Relaxed crystal structures

BeAlF5 (P4/n), relaxed in r2SCAN:
{"group": "P4/n", "origin": 2, "cell": {"a": 6.14, "c": 3.66}, "sites": [["Al", "2c", 0.25, 0.25, 0.2738], ["Be", "2b", 0.25, 0.75, 0.5], ["F", "2c", 0.25, 0.25, 0.7761], ["F", "8g", 0.54, 0.2916, 0.274]]}

RbCaAlF6 (F-43m), relaxed in r2SCAN:
{"group": "F-43m", "cell": {"a": 8.163}, "sites": [["Al", "4a", 0, 0, 0], ["Ca", "4b", 0.5, 0.5, 0.5], ["Rb", "4c", 0.25, 0.25, 0.25], ["F", "24f", 0.2231, 0, 0]]}

Be2AlF7 (P-4m2), relaxed in r2SCAN:
{"group": "P-4m2", "cell": {"a": 7.922, "c": 3.664}, "sites": [["Al", "2g", 0, 0.5, 0.7727], ["Be", "4h", 0.1702, 0.1702, 0], ["F", "2g", 0, 0.5, 0.2778], ["F", "4j", 0.1679, 0, 0.7814], ["F", "8l", 0.1615, 0.3377, 0.78]]}

Rb2LiAlF6 (R-3m), relaxed in r2SCAN:
{"group": "R-3m", "cell": {"a": 5.781, "c": 27.937}, "sites": [["Rb", "6c", 0, 0, 0.1276], ["Rb", "6c", 0, 0, 0.2824], ["Li", "6c", 0, 0, 0.4037], ["Al", "3a", 0, 0, 0], ["Al", "3b", 0, 0, 0.5], ["F", "18h", 0.1437, 0.8563, 0.4608], ["F", "18h", 0.1824, 0.8176, 0.6295]]}
